Relaxed structures from a DFT study of an N vacancy near the interface of SiO2 on GaN(1-100)

They can include metastable forms and reference structures, such as a clean host or a free molecule. Learned potentials proposed many of the starting structures, and made any amorphous part.

A periodic cell (Ga80H4N79O70Si35, charge +2, net moment 1 μB), relaxed in HSE06:
268
Lattice="12.7344 0 0 0 10.3688 0 -0.7418 0.9081 25.2844" pbc="T T T"
N 10.893 4.704 0.416
Ga 10.896 2.738 0.575
N 4.573 4.841 0.63
Ga 10.928 7.937 0.633
Ga 1.393 8.051 0.585
N 10.846 9.89 0.639
N 1.461 10.043 0.597
Ga 1.404 2.807 0.668
N 7.714 4.615 0.697
N 1.396 4.757 0.661
Ga 7.738 8.022 0.682
Ga 4.599 2.889 0.787
Ga 4.557 8.057 0.789
N 4.625 10.012 0.824
Ga 7.729 2.704 0.924
N 7.697 9.991 0.903
Ga 12.502 0.252 1.426
Ga 12.475 5.436 1.437
Ga 9.335 5.369 1.525
Ga 2.999 0.292 1.643
N 12.511 2.195 1.567
Ga 6.174 5.432 1.634
Ga 2.972 5.493 1.568
N 9.344 7.317 1.622
N 12.551 7.386 1.585
Ga 9.343 0.219 1.706
N 2.98 2.239 1.681
N 9.403 2.162 1.718
N 2.917 7.434 1.673
N 6.159 7.376 1.683
Ga 6.151 0.276 1.823
N 6.111 2.212 1.829
N 12.5 4.803 3.34
Ga 12.48 2.852 3.386
N 2.973 4.828 3.428
N 9.347 4.784 3.413
Ga 9.344 7.976 3.449
Ga 12.514 8.005 3.403
N 12.511 9.977 3.362
Ga 9.361 2.834 3.503
Ga 2.992 2.881 3.48
N 6.152 4.813 3.489
Ga 2.954 8.025 3.486
Ga 6.164 8.006 3.509
N 9.352 9.937 3.52
N 2.964 9.992 3.503
Ga 6.158 2.866 3.592
N 6.142 9.958 3.608
Ga 1.339 0.348 4.124
Ga 1.348 5.409 4.309
Ga 10.935 5.43 4.334
Ga 7.769 0.238 4.439
Ga 10.947 0.245 4.364
Ga 4.549 0.272 4.446
N 1.353 2.231 4.373
N 7.774 2.196 4.447
N 10.959 2.193 4.405
Ga 7.769 5.43 4.383
Ga 4.556 5.455 4.39
N 1.354 7.399 4.405
N 4.537 7.402 4.424
N 7.763 7.376 4.418
N 10.957 7.381 4.386
N 4.537 2.217 4.456
Ga 1.363 2.846 6.216
Ga 10.921 2.846 6.221
N 1.364 4.811 6.19
N 4.565 4.808 6.234
N 7.763 4.795 6.229
N 10.933 4.795 6.194
Ga 10.942 8.005 6.222
N 10.969 9.967 6.212
Ga 7.769 2.843 6.266
Ga 4.577 2.863 6.261
Ga 1.37 7.747 6.257
Ga 4.561 8.015 6.259
Ga 7.76 8.009 6.252
N 4.537 9.974 6.266
N 7.763 9.965 6.266
N 2.951 2.214 7.149
Ga 12.39 0.304 7.25
N 6.163 2.201 7.164
N 9.361 2.197 7.181
N 12.523 2.206 7.155
Ga 2.974 5.404 7.153
Ga 6.176 5.436 7.159
Ga 9.35 5.428 7.161
Ga 12.495 5.396 7.164
N -0.212 7.384 7.213
N 2.963 7.394 7.209
N 6.148 7.388 7.167
N 9.369 7.382 7.156
Ga 6.18 10.617 7.171
Ga 9.343 10.614 7.166
Ga 3.116 0.322 7.28
Ga -0.223 2.849 9.016
Ga 6.171 2.848 9.003
Ga 9.342 2.841 9.031
Ga 2.961 2.855 9.008
N -0.221 4.798 8.996
N 2.956 4.803 8.977
N 6.172 4.798 8.991
N 9.355 4.789 8.996
Ga 6.148 8.016 9.017
Ga 9.371 8.016 8.998
N -0.192 9.964 8.994
N 2.951 9.968 9.007
N 6.145 9.97 8.981
N 9.36 9.975 8.986
Ga -0.178 8.009 9.087
Ga 2.958 8.017 9.089
N 1.37 2.183 9.868
N 4.567 2.186 9.868
N 10.935 2.201 9.942
Ga 4.57 5.444 9.893
Ga 1.37 5.459 9.928
N 7.767 7.362 9.861
Ga 4.579 10.6 9.949
Ga 7.741 10.628 9.888
Ga 10.927 10.614 9.943
N 7.743 2.213 9.951
Ga 7.771 5.407 9.951
Ga 10.921 5.415 9.971
N 4.553 7.395 9.981
N 10.955 7.372 9.955
Ga 1.38 10.595 9.972
N 1.4 7.405 10.081
Ga 4.558 2.846 11.687
Ga 1.376 2.873 11.665
N 1.362 4.833 11.722
N 4.562 4.801 11.681
Ga 7.775 8.032 11.657
N 10.952 9.95 11.732
N 4.533 9.954 11.739
N 7.724 9.977 11.673
Ga 7.714 2.834 11.829
Ga 10.942 2.851 11.8
N 7.788 4.774 11.798
N 10.908 4.796 11.807
Ga 10.96 7.999 11.796
N 1.385 9.93 11.767
Ga 4.577 8.018 11.868
Ga 1.417 8.012 12.056
N 2.952 2.221 12.521
N -0.164 2.144 12.617
N 9.338 2.143 12.644
N 6.252 7.328 12.607
Ga 9.323 10.58 12.609
N 6.094 2.135 12.725
Ga 2.987 5.409 12.67
Ga 6.149 5.374 12.666
N 9.321 7.418 12.65
Ga -0.202 10.548 12.715
Ga 6.142 10.543 12.685
Ga 2.962 10.615 12.739
Ga -0.214 5.368 12.767
Ga 9.341 5.439 12.829
N -0.241 7.32 12.913
N 3.099 7.366 13.103
H 9.366 2.415 13.627
Si 2.894 2.853 14.173
O 2.88 4.436 14.156
O 5.981 4.396 14.178
O 6.095 9.523 14.187
O 9.154 9.765 14.191
H 2.882 10.258 14.213
Si 0.036 2.754 14.261
Si 5.757 2.829 14.343
O -0.18 4.333 14.252
Si 6.373 7.954 14.263
Si 9.215 8.173 14.265
O -0.22 9.604 14.269
Si 12.151 8.071 14.532
O 9.468 5.032 14.592
O 1.507 2.283 14.776
O 4.272 2.337 14.813
O 5.208 7.057 14.928
Si 3.636 7.477 14.905
O 7.828 7.587 14.886
O 10.606 7.751 14.934
O 11.644 1.921 15.052
O 6.667 2.144 15.444
O 3.706 8.911 15.683
O 2.845 6.442 15.843
O 0.162 7.377 15.766
Si 9.358 4.709 16.168
O 7.896 4.131 16.495
Si 11.361 2.29 16.602
O 10.384 3.54 16.592
Si 7.268 2.703 16.836
O 8.241 1.481 17.151
O 0.032 2.708 17.258
O 9.604 5.876 17.25
Si 3.9 9.16 17.297
O 10.767 1.027 17.401
Si 0.097 7.581 17.391
Si 2.784 6.407 17.48
O 0.4 9.156 17.583
O 2.792 10.285 17.643
O 1.245 6.58 17.936
O 3.632 7.7 17.958
O 5.285 9.626 18.011
O 6.299 2.971 18.078
O 3.421 5.088 18.148
Si 9.358 1.073 18.199
O 11.478 7.283 18.19
Si 1.44 9.984 18.483
Si 10.113 6.54 18.627
Si 0.437 2.5 18.808
O 9.032 10.02 18.803
O 0.817 0.962 19.065
O 1.647 3.462 19.113
O 8.937 7.512 19.145
O 9.419 2.23 19.329
Si 3.104 4.024 19.337
O 4.155 2.813 19.392
Si 5.737 2.565 19.527
Si 5.633 9.855 19.606
O 1.844 9.004 19.677
O 6.048 1.025 19.841
O 11.954 2.932 19.754
Si 8.55 8.902 19.841
O 10.433 5.602 19.932
O 6.939 8.988 20.053
Si 10.602 2.392 20.422
O 4.315 9.576 20.528
O 6.384 3.421 20.75
O 3.127 4.689 20.8
Si 2.923 8.788 20.835
O 3.321 7.249 20.937
O 10.897 0.915 20.973
O 8.168 5.327 21.165
O 5.483 5.829 21.232
O 9.42 9.099 21.214
Si 9.766 5.073 21.314
O 10.098 3.496 21.483
Si 6.692 4.791 21.537
Si 3.884 5.89 21.518
O 12.056 8.983 21.777
Si 10.71 9.907 21.783
O 2.064 9.169 22.143
O 10.341 5.754 22.71
Si 0.583 9.29 22.775
O 3.497 5.783 23.106
O 0.305 10.874 23.118
O 6.705 4.695 23.17
O 10.523 10.405 23.311
O 8.21 11.044 23.827
O 2.627 0.893 23.853
O 5.427 11.067 23.892
O 8.274 6.63 23.972
Si 9.879 6.466 24.087
O 0.555 8.435 24.148
Si 1.094 1.296 24.24
Si 6.901 5.869 24.243
O 5.631 6.838 24.157
Si 9.744 1.032 24.265
O 10.102 2.59 24.369
O 0.787 2.855 24.366
Si 4.04 6.622 24.354
O 10.466 7.909 24.381
Si 6.859 1.171 24.536
Si 4.033 1.305 24.487
O 4.075 2.895 24.545
O 3.459 8.09 24.528
H 7.043 8.745 24.454
O 6.946 2.741 24.657
H 0.688 5.997 24.978

A periodic cell (Ga80H4N79O70Si35, charge +1), relaxed in HSE06:
268
Lattice="12.7344 0 0 0 10.3688 0 -0.7418 0.9081 25.2844" pbc="T T T"
N 10.895 4.702 0.424
Ga 10.902 2.731 0.593
N 4.572 4.837 0.638
Ga 1.393 8.047 0.603
N 1.46 10.038 0.614
Ga 1.404 2.801 0.688
N 7.714 4.611 0.704
N 1.396 4.752 0.674
Ga 10.931 7.935 0.651
Ga 7.737 8.019 0.697
N 10.853 9.89 0.656
Ga 4.594 2.882 0.806
Ga 4.552 8.055 0.806
N 4.616 10.011 0.845
Ga 7.73 2.699 0.939
N 7.695 9.988 0.916
Ga 12.516 0.245 1.48
Ga 9.337 5.364 1.539
Ga 12.479 5.428 1.463
N 12.511 2.192 1.581
Ga 6.172 5.427 1.648
Ga 2.969 5.484 1.59
N 9.343 7.313 1.629
N 12.551 7.381 1.596
Ga 9.345 0.214 1.721
Ga 2.983 0.287 1.688
N 2.978 2.235 1.694
N 9.403 2.157 1.726
N 2.917 7.427 1.682
N 6.158 7.37 1.691
Ga 6.147 0.271 1.84
N 6.112 2.208 1.838
Ga 12.499 2.833 3.41
N 2.968 4.819 3.44
N 9.349 4.778 3.419
N 12.508 4.794 3.353
Ga 12.521 8.007 3.42
N 12.527 9.974 3.389
Ga 9.367 2.826 3.516
Ga 2.975 2.864 3.502
N 6.152 4.806 3.496
Ga 2.949 8.025 3.501
Ga 6.161 8 3.522
Ga 9.347 7.971 3.461
N 9.353 9.931 3.529
N 2.955 9.987 3.524
Ga 6.153 2.858 3.605
N 6.143 9.951 3.618
Ga 1.342 0.278 4.32
Ga 1.35 5.43 4.336
Ga 10.942 5.42 4.344
Ga 10.955 0.232 4.377
N 1.355 2.207 4.389
N 7.775 2.189 4.449
N 10.961 2.185 4.41
Ga 4.551 5.445 4.4
Ga 7.769 5.424 4.389
N 1.354 7.407 4.424
N 4.538 7.392 4.427
N 7.763 7.369 4.422
N 10.957 7.371 4.389
Ga 7.77 0.231 4.452
Ga 4.544 0.26 4.458
N 4.537 2.209 4.46
Ga 10.94 2.828 6.232
Ga 1.363 2.852 6.22
N 1.365 4.804 6.192
N 4.557 4.8 6.241
N 7.764 4.787 6.232
N 10.942 4.786 6.2
Ga 10.95 8.007 6.226
N 10.981 9.963 6.218
Ga 4.559 2.846 6.272
Ga 7.77 2.833 6.269
Ga 1.369 7.958 6.26
Ga 4.554 8.017 6.262
Ga 7.761 8.009 6.257
N 4.522 9.971 6.273
N 7.763 9.963 6.275
N -0.2 2.18 7.146
N 2.941 2.19 7.141
Ga 2.956 5.429 7.141
N 6.161 2.196 7.161
N 9.363 2.192 7.179
Ga 6.17 5.428 7.154
Ga 9.357 5.42 7.155
Ga 12.513 5.42 7.151
N -0.198 7.393 7.203
N 2.95 7.404 7.2
N 6.147 7.381 7.164
N 9.37 7.375 7.153
Ga -0.185 10.602 7.15
Ga 2.962 10.622 7.186
Ga 6.155 10.611 7.165
Ga 9.369 10.607 7.16
Ga -0.22 2.832 8.986
Ga 2.96 2.838 8.979
Ga 6.169 2.842 8.994
Ga 9.346 2.834 9.022
N -0.218 4.791 8.984
N 2.955 4.796 8.965
N 6.172 4.794 8.989
N 9.357 4.784 8.994
Ga 6.146 8.013 9.008
Ga 9.374 8.012 8.988
N -0.186 9.963 8.969
N 2.947 9.967 8.984
N 6.145 9.965 8.977
N 9.361 9.969 8.981
Ga -0.175 8.013 9.07
Ga 2.956 8.021 9.073
N 1.371 2.177 9.86
N 4.566 2.185 9.86
N 7.744 2.209 9.944
N 10.94 2.198 9.932
Ga 4.563 5.438 9.878
Ga 7.772 5.403 9.939
Ga 1.371 5.451 9.913
N 7.768 7.357 9.854
N 10.958 7.365 9.946
Ga 1.379 10.585 9.948
Ga 4.56 10.596 9.911
Ga 7.742 10.622 9.871
Ga 10.948 10.609 9.903
Ga 10.93 5.409 9.954
N 4.551 7.39 9.974
N 1.402 7.397 10.077
Ga 1.377 2.869 11.646
Ga 7.776 8.03 11.644
Ga 4.556 2.843 11.67
N 1.363 4.83 11.714
N 4.562 4.799 11.673
N 10.957 9.949 11.709
N 4.531 9.954 11.717
N 7.724 9.975 11.662
Ga 7.716 2.83 11.814
Ga 10.945 2.845 11.779
N 7.79 4.772 11.793
N 10.909 4.793 11.799
Ga 4.577 8.019 11.85
Ga 10.962 8 11.776
N 1.387 9.927 11.756
Ga 1.416 8.009 12.031
N 2.952 2.221 12.513
N -0.163 2.142 12.61
N 9.342 2.14 12.63
N 6.253 7.327 12.599
N 9.324 7.418 12.64
Ga 9.329 10.577 12.582
N 6.094 2.134 12.716
Ga 2.987 5.407 12.657
Ga 6.149 5.372 12.652
Ga -0.201 10.544 12.694
Ga 6.138 10.542 12.66
Ga 2.964 10.612 12.718
Ga -0.212 5.365 12.753
Ga 9.344 5.437 12.815
N -0.24 7.319 12.904
N 3.102 7.365 13.098
H 9.371 2.407 13.615
O 2.884 4.437 14.149
Si 0.039 2.755 14.247
Si 2.896 2.854 14.16
O -0.18 4.334 14.245
O 5.985 4.397 14.17
Si 6.374 7.96 14.248
Si 9.219 8.177 14.249
O 6.093 9.528 14.172
O 9.164 9.769 14.173
H 2.889 10.264 14.196
Si 5.758 2.829 14.329
O -0.225 9.608 14.257
Si 12.15 8.073 14.515
O 9.461 5.042 14.588
O 1.51 2.288 14.772
O 4.274 2.34 14.807
O 5.213 7.067 14.928
Si 3.639 7.478 14.89
O 7.831 7.599 14.877
O 10.605 7.752 14.928
O 11.651 1.926 15.052
O 6.666 2.149 15.438
O 3.702 8.911 15.681
O 2.852 6.444 15.838
O 0.161 7.385 15.757
Si 9.354 4.716 16.161
O 7.893 4.138 16.497
Si 11.363 2.301 16.596
O 10.38 3.547 16.585
Si 7.265 2.708 16.828
O 8.243 1.49 17.15
O 0.028 2.725 17.264
O 9.6 5.876 17.254
Si 3.898 9.159 17.291
O 10.77 1.039 17.4
Si 0.096 7.583 17.379
Si 2.785 6.41 17.471
O 0.399 9.156 17.584
O 2.791 10.286 17.643
O 1.245 6.581 17.925
O 3.629 7.703 17.958
O 5.282 9.627 18.011
O 6.296 2.97 18.073
O 3.417 5.093 18.148
Si 9.362 1.085 18.197
O 11.479 7.281 18.183
Si 1.44 9.985 18.482
Si 10.113 6.545 18.625
Si 0.435 2.504 18.809
O 9.035 10.032 18.803
O 0.814 0.965 19.058
O 1.65 3.46 19.117
O 8.941 7.523 19.141
O 9.424 2.24 19.329
Si 3.103 4.032 19.341
O 4.158 2.825 19.398
Si 5.74 2.571 19.526
Si 5.63 9.859 19.604
O 1.845 9.01 19.68
O 6.043 1.03 19.839
O 11.957 2.936 19.762
Si 8.554 8.912 19.841
O 10.431 5.613 19.936
O 6.942 8.996 20.049
Si 10.602 2.399 20.428
O 4.315 9.578 20.529
O 6.394 3.425 20.745
O 3.12 4.699 20.802
Si 2.921 8.792 20.841
O 3.323 7.253 20.938
O 10.895 0.922 20.977
O 8.166 5.335 21.166
O 5.479 5.824 21.235
O 9.422 9.108 21.213
Si 9.765 5.084 21.321
O 10.096 3.506 21.483
Si 6.693 4.793 21.543
Si 3.881 5.895 21.529
O 12.056 8.993 21.785
Si 10.71 9.916 21.794
O 2.06 9.172 22.146
O 10.342 5.762 22.715
Si 0.582 9.296 22.79
O 3.49 5.79 23.112
O 0.307 10.879 23.131
O 6.709 4.688 23.172
O 10.519 10.414 23.318
O 8.21 11.042 23.845
O 2.625 0.888 23.866
O 5.422 11.065 23.91
O 8.273 6.618 23.971
Si 9.879 6.465 24.103
O 5.63 6.824 24.152
O 0.556 8.438 24.157
Si 9.745 1.032 24.288
Si 1.093 1.292 24.266
Si 6.901 5.86 24.253
O 10.096 2.592 24.378
O 0.788 2.853 24.38
Si 4.038 6.62 24.368
O 10.455 7.914 24.387
Si 4.027 1.3 24.512
O 3.469 8.093 24.535
H 7.037 8.738 24.468
Si 6.857 1.168 24.554
O 4.07 2.891 24.558
O 6.942 2.74 24.667
H 0.687 5.993 24.992

A periodic cell (Ga80H4N79O70Si35, net moment 1 μB), relaxed in HSE06:
268
Lattice="12.7344 0 0 0 10.3688 0 -0.7418 0.9081 25.2844" pbc="T T T"
N 10.883 4.718 0.422
Ga 10.885 2.744 0.591
N 4.56 4.849 0.645
Ga 1.379 8.065 0.619
N 10.823 9.903 0.639
N 1.441 10.055 0.618
Ga 1.39 2.815 0.695
N 7.702 4.622 0.705
N 1.388 4.768 0.68
Ga 7.721 8.029 0.707
Ga 10.92 7.951 0.661
Ga 4.575 2.89 0.817
Ga 4.532 8.07 0.828
Ga 7.712 2.708 0.943
N 4.584 10.027 0.865
N 7.672 9.998 0.916
Ga 12.489 0.259 1.482
Ga 9.327 5.375 1.547
Ga 12.473 5.445 1.474
N 12.49 2.211 1.57
Ga 2.957 5.503 1.609
N 9.33 7.323 1.63
N 12.54 7.394 1.599
Ga 9.325 0.223 1.722
Ga 2.943 0.298 1.737
N 2.963 2.248 1.695
N 9.386 2.168 1.722
Ga 6.159 5.434 1.661
N 2.901 7.447 1.701
N 6.145 7.378 1.698
N 6.097 2.218 1.841
Ga 6.124 0.279 1.852
N 12.477 9.98 3.338
Ga 12.489 2.857 3.406
N 2.963 4.836 3.446
N 9.341 4.782 3.419
N 12.502 4.819 3.355
Ga 12.523 8.025 3.436
Ga 9.355 2.83 3.518
Ga 2.958 2.878 3.506
N 6.146 4.807 3.5
Ga 6.146 8.004 3.534
Ga 9.34 7.98 3.467
Ga 2.921 8.052 3.535
N 9.324 9.938 3.521
Ga 6.137 2.857 3.615
N 2.885 10.012 3.573
N 6.117 9.954 3.622
Ga 10.937 5.432 4.345
Ga 10.938 0.232 4.367
Ga 1.222 0.31 4.423
N 7.763 2.188 4.447
N 10.948 2.193 4.402
N 1.341 2.263 4.359
Ga 4.543 5.442 4.411
Ga 7.763 5.424 4.393
Ga 1.348 5.455 4.361
N 4.529 7.389 4.435
N 7.756 7.369 4.423
N 10.947 7.377 4.386
Ga 4.505 0.25 4.473
Ga 7.748 0.228 4.456
N 4.522 2.202 4.456
N 1.345 7.429 4.467
Ga 1.362 2.837 6.208
Ga 10.94 2.836 6.227
N 1.38 4.792 6.2
N 4.568 4.76 6.242
N 7.77 4.779 6.232
N 10.948 4.794 6.197
Ga 10.97 8.007 6.227
N 10.944 9.955 6.202
Ga 4.54 2.801 6.279
Ga 7.765 2.825 6.27
Ga 4.569 7.996 6.278
Ga 7.771 8.004 6.261
Ga 1.456 8.055 6.327
N 4.548 9.946 6.281
N 7.759 9.956 6.276
Ga -0.145 10.617 7.008
N 2.923 2.11 7.132
N 12.522 2.204 7.143
Ga -0.199 5.43 7.141
N 6.161 2.18 7.164
N 9.361 2.189 7.175
Ga 2.973 5.393 7.152
Ga 6.172 5.407 7.153
Ga 9.366 5.417 7.152
N 3.014 7.326 7.244
N -0.168 7.394 7.19
N 6.169 7.359 7.171
N 9.383 7.368 7.152
Ga 2.911 10.48 7.17
Ga 6.153 10.594 7.169
Ga 9.37 10.601 7.151
N -0.165 9.971 8.897
Ga -0.212 2.825 8.97
Ga 2.964 2.786 8.958
Ga 6.175 2.824 8.992
Ga 9.355 2.826 9.014
N 2.968 4.748 8.977
N -0.207 4.787 8.981
N 6.184 4.776 8.993
N 9.368 4.776 8.993
Ga -0.157 8.022 9.038
Ga 6.159 7.994 9.01
Ga 9.388 8.007 8.981
N 2.982 9.938 9.024
N 6.162 9.946 8.986
N 9.37 9.963 8.977
Ga 2.983 7.995 9.084
N 1.372 2.158 9.857
N 4.577 2.164 9.863
N 7.754 2.198 9.945
N 10.948 2.191 9.925
Ga 1.384 5.434 9.903
Ga 4.57 5.412 9.876
Ga 7.783 5.392 9.933
Ga 10.947 5.407 9.941
N 7.785 7.345 9.858
N 10.977 7.364 9.935
Ga 1.385 10.564 9.916
Ga 4.576 10.576 9.917
Ga 7.757 10.61 9.867
Ga 10.981 10.601 9.859
N 4.575 7.363 9.994
N 1.412 7.38 10.076
Ga 1.387 2.856 11.632
Ga 7.79 8.021 11.641
Ga 4.565 2.829 11.663
N 1.376 4.818 11.713
N 4.576 4.784 11.68
N 1.393 9.916 11.74
N 4.552 9.941 11.735
N 10.976 9.944 11.681
N 7.738 9.965 11.663
Ga 7.728 2.82 11.809
Ga 10.956 2.837 11.763
N 7.802 4.763 11.794
N 10.921 4.786 11.793
Ga 10.979 7.996 11.757
Ga 4.596 8.006 11.853
Ga 1.425 7.997 12.008
N 2.959 2.21 12.511
N -0.154 2.135 12.606
N 9.356 2.131 12.623
Ga 6.162 5.362 12.649
N 6.272 7.318 12.611
N 9.343 7.412 12.636
Ga 9.352 10.567 12.56
N 6.107 2.127 12.72
Ga -0.199 5.356 12.741
Ga 2.998 5.395 12.654
Ga -0.189 10.535 12.672
Ga 6.156 10.533 12.665
Ga 2.969 10.598 12.705
Ga 9.359 5.431 12.804
N -0.227 7.311 12.898
N 3.12 7.353 13.103
H 9.388 2.392 13.608
Si 0.047 2.749 14.237
Si 2.901 2.844 14.153
O -0.175 4.328 14.241
O 2.891 4.428 14.15
O 5.992 4.393 14.175
Si 9.241 8.172 14.239
O 6.122 9.525 14.184
O -0.224 9.607 14.246
O 9.197 9.764 14.159
H 2.872 10.257 14.184
Si 5.762 2.824 14.324
Si 6.396 7.955 14.253
Si 12.164 8.069 14.501
O 9.464 5.043 14.585
O 1.515 2.283 14.772
O 4.279 2.332 14.805
O 5.231 7.072 14.943
Si 3.654 7.474 14.883
O 7.855 7.599 14.882
O 10.623 7.742 14.928
O 11.659 1.928 15.053
O 6.665 2.151 15.446
O 3.707 8.909 15.677
O 2.87 6.443 15.84
O 0.179 7.392 15.75
Si 9.356 4.722 16.155
O 7.895 4.148 16.499
Si 11.37 2.311 16.592
O 10.382 3.552 16.586
Si 7.266 2.719 16.827
O 8.25 1.506 17.15
O 0.031 2.74 17.265
O 9.603 5.879 17.254
Si 3.902 9.164 17.283
O 10.778 1.052 17.405
Si 0.103 7.588 17.369
Si 2.794 6.417 17.47
O 0.4 9.162 17.584
O 2.793 10.29 17.637
O 1.253 6.589 17.922
O 3.635 7.71 17.96
O 5.282 9.637 18.009
O 6.3 2.979 18.078
Si 9.368 1.103 18.197
O 3.424 5.103 18.157
O 11.487 7.282 18.175
Si 1.444 9.991 18.478
Si 10.117 6.555 18.621
Si 0.44 2.513 18.809
O 9.031 10.052 18.803
O 0.818 0.972 19.052
O 1.658 3.465 19.117
O 8.947 7.541 19.127
O 9.429 2.261 19.326
Si 3.107 4.045 19.349
O 4.163 2.84 19.409
Si 5.745 2.582 19.531
Si 5.629 9.868 19.603
O 1.849 9.018 19.677
O 6.044 1.038 19.838
O 11.966 2.947 19.766
Si 8.556 8.925 19.835
O 10.429 5.631 19.939
O 6.942 9.004 20.042
Si 10.607 2.414 20.428
O 4.314 9.589 20.528
O 6.401 3.433 20.749
O 3.111 4.715 20.809
Si 2.918 8.805 20.846
O 3.325 7.268 20.943
O 10.895 0.931 20.962
O 8.163 5.347 21.161
O 5.472 5.827 21.237
O 9.424 9.118 21.205
Si 9.763 5.102 21.326
O 10.101 3.523 21.48
Si 3.875 5.908 21.541
Si 6.692 4.803 21.55
O 12.051 9.009 21.791
Si 10.706 9.932 21.794
O 2.051 9.189 22.144
O 10.334 5.782 22.717
Si 0.576 9.316 22.801
O 3.476 5.808 23.119
O 0.294 10.897 23.136
O 6.71 4.698 23.174
O 10.494 10.443 23.304
O 8.177 11.056 23.834
O 2.606 0.898 23.872
O 5.392 11.072 23.922
O 8.262 6.629 23.963
Si 9.867 6.482 24.112
O 5.617 6.828 24.142
O 0.554 8.457 24.165
Si 9.711 1.048 24.285
Si 1.077 1.307 24.281
Si 6.893 5.872 24.26
O 10.056 2.611 24.368
O 0.773 2.869 24.38
Si 4.028 6.633 24.383
O 10.438 7.936 24.385
Si 4 1.31 24.534
O 3.464 8.108 24.547
H 7.019 8.744 24.477
Si 6.829 1.177 24.559
O 4.048 2.902 24.564
O 6.912 2.749 24.668
H 0.681 6.013 25
